Relaxed structures from a DFT study of one Zr atom on free-standing monolayer 1H-MoSe2 with two Se vacancies, one in each face and as close as they can be

They can include metastable forms and reference structures, such as a clean host or a free molecule. Learned potentials proposed many of the starting structures, and made any amorphous part.

A slab (Mo27Se52Zr, net moment 2 μB), relaxed in r2SCAN+rVV10:
80
Lattice="14.8664 8.5831 0 -14.8664 8.5831 0 0 0 17" pbc="T T F"
Se -1.603 2.844 6.688
Se 1.601 2.845 6.688
Se -4.941 2.876 6.736
Se 4.939 2.876 6.736
Se -9.919 5.75 6.738
Se -6.604 5.745 6.743
Se -3.296 5.724 6.742
Se -0.001 5.737 6.738
Se 3.293 5.724 6.741
Se 6.602 5.745 6.743
Se 9.917 5.75 6.738
Se -11.625 8.584 6.689
Se -8.285 8.61 6.742
Se -1.654 8.611 6.743
Se 1.652 8.611 6.743
Se 8.282 8.61 6.742
Se 11.622 8.584 6.689
Se -6.612 11.465 6.743
Se -3.29 11.487 6.741
Se -0.001 11.486 6.735
Se 3.288 11.487 6.741
Se 6.609 11.465 6.743
Se -1.643 14.393 6.688
Se 1.641 14.393 6.688
Se -4.957 8.607 6.75
Se 4.954 8.607 6.75
Mo -1.53 0.907 8.318
Mo 1.528 0.907 8.318
Mo -0.001 15.424 8.317
Mo -6.6 3.833 8.398
Mo -3.276 3.797 8.384
Mo -0.001 3.797 8.368
Mo 3.274 3.797 8.384
Mo 6.597 3.833 8.397
Mo -11.599 6.72 8.369
Mo -8.268 6.701 8.394
Mo -4.948 6.688 8.401
Mo -1.65 6.692 8.394
Mo 1.648 6.692 8.394
Mo 4.946 6.688 8.401
Mo 8.266 6.701 8.394
Mo 11.597 6.72 8.369
Mo -9.963 9.556 8.384
Mo -6.623 9.559 8.401
Mo -3.3 9.574 8.401
Mo -0.001 9.571 8.397
Mo 3.297 9.574 8.401
Mo 6.62 9.559 8.401
Mo 9.961 9.557 8.384
Mo -4.952 12.427 8.394
Mo 4.949 12.427 8.394
Mo -1.631 12.468 8.383
Mo 1.629 12.468 8.383
Se -1.587 2.764 10.039
Se 1.584 2.764 10.039
Se -4.934 2.872 10.041
Se 4.932 2.872 10.041
Se -3.289 5.712 10.047
Se -0.001 5.715 10.034
Se 3.287 5.712 10.047
Se -9.938 5.761 10.034
Se 9.936 5.761 10.034
Se -11.703 8.61 10.04
Se -8.298 8.61 10.047
Se 8.296 8.61 10.047
Se 11.7 8.61 10.04
Se -3.283 11.498 10.047
Se -0.001 11.494 10.041
Se 3.281 11.498 10.047
Se -1.581 14.446 10.039
Se 1.579 14.446 10.039
Se -6.61 5.744 10.054
Se 6.607 5.744 10.054
Se -4.957 8.607 10.052
Se -1.651 8.607 10.053
Se 1.648 8.607 10.053
Se 4.954 8.607 10.052
Se -6.609 11.47 10.054
Se 6.607 11.47 10.054
Zr -0.001 0.023 10.312

A slab (Mo27Se52Zr, net moment 2 μB), relaxed in r2SCAN+rVV10:
80
Lattice="14.8664 8.5831 0 -14.8664 8.5831 0 0 0 17" pbc="T T F"
Se -3.287 5.958 6.742
Se -11.421 8.417 6.746
Se 8.074 8.431 6.744
Se -1.652 3.041 6.807
Se 6.531 5.625 6.839
Se -6.541 5.703 6.844
Se 0.007 5.806 6.797
Se 4.891 8.505 6.849
Se 11.47 8.542 6.811
Se -8.195 8.55 6.837
Se 1.656 8.599 6.839
Se -4.925 8.673 6.843
Se -1.613 8.691 6.841
Se 3.343 11.428 6.837
Se 6.654 11.377 6.845
Se -6.611 11.451 6.84
Se -3.245 11.543 6.849
Se 0.045 11.513 6.845
Se 5.069 14.22 6.837
Se 1.756 14.329 6.802
Se 1.498 2.528 6.887
Se 3.232 5.592 6.859
Se -9.972 11.359 6.851
Se 9.983 11.388 6.906
Se -4.947 14.305 6.863
Se -1.454 14.488 6.88
Zr -0.529 1.068 8.5
Mo -3.064 1.779 8.5
Mo 3.204 3.647 8.5
Mo 0.016 3.985 8.499
Mo -3.268 4.258 8.5
Mo -8.179 6.641 8.501
Mo 4.89 6.579 8.5
Mo 8.168 6.608 8.501
Mo 1.629 6.684 8.5
Mo -4.92 6.759 8.5
Mo -1.633 6.779 8.5
Mo -12.967 9.123 8.5
Mo 9.582 9.241 8.5
Mo -9.859 9.447 8.5
Mo 6.564 9.447 8.501
Mo 3.295 9.526 8.501
Mo -6.586 9.559 8.5
Mo -3.263 9.629 8.5
Mo 0.038 9.604 8.5
Mo -8.307 12.328 8.5
Mo 5.021 12.329 8.501
Mo -4.951 12.412 8.501
Mo 1.721 12.415 8.501
Mo 8.284 12.374 8.501
Mo -1.57 12.505 8.5
Mo 3.434 15.167 8.5
Mo -3.241 15.254 8.5
Mo 0.339 15.406 8.5
Se 1.497 2.527 10.112
Se 3.231 5.592 10.14
Se -9.972 11.359 10.149
Se 9.984 11.388 10.095
Se -4.947 14.305 10.138
Se -1.454 14.488 10.121
Se -1.652 3.041 10.192
Se 6.531 5.625 10.162
Se -6.54 5.703 10.157
Se 0.007 5.806 10.203
Se 4.891 8.505 10.153
Se 11.471 8.542 10.189
Se -8.196 8.551 10.164
Se 1.656 8.598 10.162
Se -4.925 8.673 10.157
Se -1.613 8.69 10.16
Se 3.342 11.427 10.165
Se 6.654 11.377 10.157
Se -6.612 11.451 10.16
Se -3.245 11.543 10.152
Se 0.045 11.512 10.156
Se 5.069 14.22 10.164
Se 1.756 14.33 10.199
Se -3.286 5.957 10.258
Se -11.421 8.418 10.254
Se 8.074 8.431 10.257

A slab (Mo27Se52Zr, net moment 2 μB), relaxed in r2SCAN+rVV10:
80
Lattice="14.8664 8.5831 0 -14.8664 8.5831 0 0 0 17" pbc="T T F"
Se -11.589 8.575 6.712
Se 1.646 14.33 6.713
Se 1.552 2.796 6.751
Se -4.951 2.859 6.849
Se 4.923 2.854 6.771
Se -9.902 5.717 6.76
Se -6.606 5.721 6.789
Se -3.318 5.716 6.815
Se -0.023 5.733 6.801
Se 3.267 5.699 6.773
Se 6.584 5.729 6.778
Se 9.891 5.738 6.8
Se -8.276 8.587 6.764
Se -4.965 8.603 6.777
Se -1.669 8.601 6.778
Se 1.632 8.599 6.768
Se 4.935 8.582 6.778
Se 8.259 8.6 6.815
Se 6.609 11.444 6.789
Se -6.631 11.454 6.768
Se -3.302 11.487 6.772
Se -0.01 11.475 6.772
Se 3.292 11.457 6.765
Se -1.644 14.424 6.751
Se -1.649 2.835 6.869
Se 11.59 8.594 6.867
Mo 14.714 8.664 6.856
Mo 3.254 3.772 8.421
Mo 6.575 3.813 8.427
Mo -11.576 6.683 8.395
Mo -8.269 6.685 8.426
Mo -4.971 6.706 8.447
Mo 1.636 6.695 8.431
Mo 4.92 6.665 8.43
Mo -13.253 9.402 8.352
Mo -9.943 9.528 8.423
Mo -6.631 9.549 8.425
Mo 6.574 9.536 8.447
Mo -3.313 9.574 8.43
Mo -0.015 9.566 8.428
Mo 3.282 9.552 8.426
Mo -4.98 12.402 8.43
Mo 1.645 12.429 8.425
Mo 4.943 12.402 8.427
Mo -1.64 12.462 8.421
Mo 0.098 15.356 8.355
Mo -6.622 3.823 8.466
Mo -3.327 3.843 8.518
Mo -0.013 3.853 8.491
Mo -1.667 6.705 8.453
Mo 8.227 6.675 8.453
Mo 11.525 6.669 8.49
Mo 9.877 9.544 8.517
Zr -1.619 0.938 8.767
Se 1.589 2.75 10.067
Se 4.914 2.847 10.076
Se -9.93 5.734 10.067
Se -6.629 5.749 10.104
Se 3.268 5.689 10.08
Se 6.563 5.713 10.094
Se -3.334 5.787 10.126
Se 0.006 5.787 10.11
Se -11.625 8.538 10.096
Se -8.288 8.591 10.083
Se -4.972 8.625 10.09
Se -1.666 8.627 10.094
Se 1.635 8.609 10.087
Se 4.913 8.576 10.09
Se 8.19 8.578 10.125
Se -6.638 11.447 10.086
Se 6.573 11.45 10.104
Se -3.293 11.491 10.08
Se -0.009 11.487 10.077
Se 3.284 11.465 10.083
Se -5.007 14.268 10.109
Se -1.588 14.414 10.068
Se 1.662 14.38 10.099
Se -4.988 2.88 10.152
Se -1.637 3.062 10.288
Se 11.399 8.472 10.288

A slab (Mo27Se52Zr), relaxed in r2SCAN+rVV10:
80
Lattice="14.8664 8.5831 0 -14.8664 8.5831 0 0 0 17" pbc="T T F"
Se -1.709 3.296 6.587
Se 1.877 14.175 6.654
Se 4.88 2.846 6.849
Se -9.86 5.721 6.846
Se 3.261 5.686 6.849
Se 6.57 5.72 6.846
Se 9.81 5.69 6.761
Se -6.61 5.776 6.843
Se 0.008 5.843 6.838
Se -3.367 5.917 6.822
Se 4.986 8.549 6.841
Se -8.336 8.611 6.844
Se 1.672 8.614 6.839
Se 11.691 8.561 6.842
Se -5.002 8.694 6.838
Se -1.669 8.668 6.844
Se 3.391 11.379 6.823
Se 6.633 11.437 6.843
Se -6.66 11.468 6.844
Se 0.044 11.457 6.85
Se -1.553 14.423 6.818
Se 1.516 2.729 6.883
Se -4.96 2.931 6.851
Se -11.759 8.564 6.883
Se 8.311 8.602 6.851
Se -3.282 11.53 6.853
Zr -1.816 1.696 8.499
Mo 3.218 3.76 8.501
Mo 6.548 3.815 8.501
Mo -6.611 3.853 8.501
Mo -0.018 3.949 8.501
Mo -3.395 4.053 8.501
Mo -8.257 6.706 8.501
Mo 1.653 6.73 8.501
Mo 4.927 6.651 8.501
Mo 8.248 6.668 8.501
Mo -4.993 6.81 8.501
Mo -1.678 6.776 8.501
Mo -13.495 9.368 8.501
Mo -10.013 9.527 8.501
Mo 3.355 9.514 8.501
Mo 6.634 9.523 8.501
Mo -6.676 9.581 8.501
Mo -3.328 9.624 8.501
Mo 0.012 9.57 8.501
Mo 9.947 9.603 8.501
Mo 1.767 12.306 8.501
Mo -4.996 12.436 8.501
Mo -1.596 12.449 8.501
Mo 4.991 12.379 8.501
Mo 0.477 14.82 8.502
Mo -3.531 15.118 8.501
Mo 3.317 15.202 8.501
Mo -1.256 16.309 8.501
Se 1.516 2.729 10.119
Se -11.759 8.564 10.119
Se -3.282 11.53 10.15
Se 4.88 2.846 10.153
Se -4.96 2.931 10.15
Se -9.86 5.721 10.156
Se 3.261 5.686 10.154
Se 6.57 5.72 10.157
Se 9.81 5.69 10.242
Se -6.61 5.776 10.159
Se 0.007 5.843 10.164
Se -3.366 5.916 10.18
Se 4.986 8.549 10.162
Se -8.336 8.611 10.159
Se 1.672 8.614 10.164
Se 8.312 8.603 10.151
Se 11.692 8.561 10.16
Se -5.002 8.694 10.165
Se -1.669 8.668 10.159
Se 3.391 11.379 10.18
Se 6.633 11.437 10.16
Se -6.66 11.468 10.159
Se 0.044 11.457 10.153
Se -1.553 14.422 10.185
Se 1.877 14.175 10.35
Se -1.709 3.294 10.413

A slab (Mo27Se52Zr), relaxed in r2SCAN+rVV10:
80
Lattice="14.8664 8.5831 0 -14.8664 8.5831 0 0 0 17" pbc="T T F"
Se -1.611 2.826 6.688
Se 1.592 2.826 6.689
Se -4.95 2.857 6.736
Se 4.93 2.857 6.737
Se -9.928 5.731 6.738
Se -6.613 5.726 6.744
Se -3.304 5.705 6.742
Se -0.01 5.719 6.738
Se 3.284 5.705 6.742
Se 6.593 5.726 6.744
Se 9.908 5.731 6.738
Se -11.633 8.565 6.689
Se -8.293 8.591 6.742
Se -1.663 8.592 6.743
Se 1.643 8.592 6.744
Se 8.273 8.591 6.742
Se 11.614 8.565 6.689
Se -6.621 11.445 6.743
Se 6.601 11.446 6.743
Se -3.299 11.468 6.742
Se -0.01 11.467 6.736
Se 3.279 11.468 6.742
Se -1.651 14.374 6.688
Se 1.632 14.374 6.689
Se -4.966 8.588 6.751
Se 4.946 8.588 6.751
Mo -1.538 0.888 8.317
Mo 1.519 0.888 8.317
Mo -0.01 15.407 8.317
Mo -6.608 3.814 8.398
Mo -3.285 3.777 8.384
Mo -0.01 3.779 8.369
Mo 3.265 3.778 8.385
Mo 6.588 3.814 8.398
Mo -11.608 6.7 8.369
Mo -8.277 6.682 8.395
Mo -4.957 6.669 8.402
Mo -1.659 6.673 8.395
Mo 1.639 6.673 8.395
Mo 4.937 6.669 8.402
Mo 8.257 6.682 8.394
Mo 11.588 6.701 8.368
Mo -9.972 9.538 8.384
Mo -6.631 9.54 8.402
Mo 6.612 9.539 8.402
Mo 9.952 9.537 8.384
Mo -3.308 9.555 8.402
Mo -0.01 9.552 8.398
Mo 3.289 9.555 8.402
Mo -4.96 12.409 8.394
Mo -1.64 12.449 8.384
Mo 1.62 12.449 8.384
Mo 4.941 12.409 8.395
Se -1.595 2.744 10.04
Se 1.575 2.744 10.04
Se -4.943 2.853 10.042
Se 4.923 2.853 10.042
Se -9.947 5.742 10.035
Se -3.298 5.693 10.048
Se -0.01 5.697 10.035
Se 3.278 5.693 10.048
Se 9.928 5.742 10.035
Se -11.712 8.591 10.039
Se -8.307 8.591 10.048
Se 8.287 8.591 10.047
Se 11.692 8.591 10.039
Se -3.292 11.48 10.047
Se -0.01 11.475 10.042
Se 3.272 11.48 10.047
Se -1.59 14.428 10.039
Se 1.569 14.428 10.039
Se -6.618 5.725 10.054
Se 6.599 5.725 10.054
Se -4.965 8.588 10.053
Se -1.66 8.588 10.054
Se 1.64 8.588 10.054
Se 4.946 8.588 10.053
Se -6.618 11.451 10.054
Se 6.598 11.451 10.054
Zr -0.008 0.006 10.312
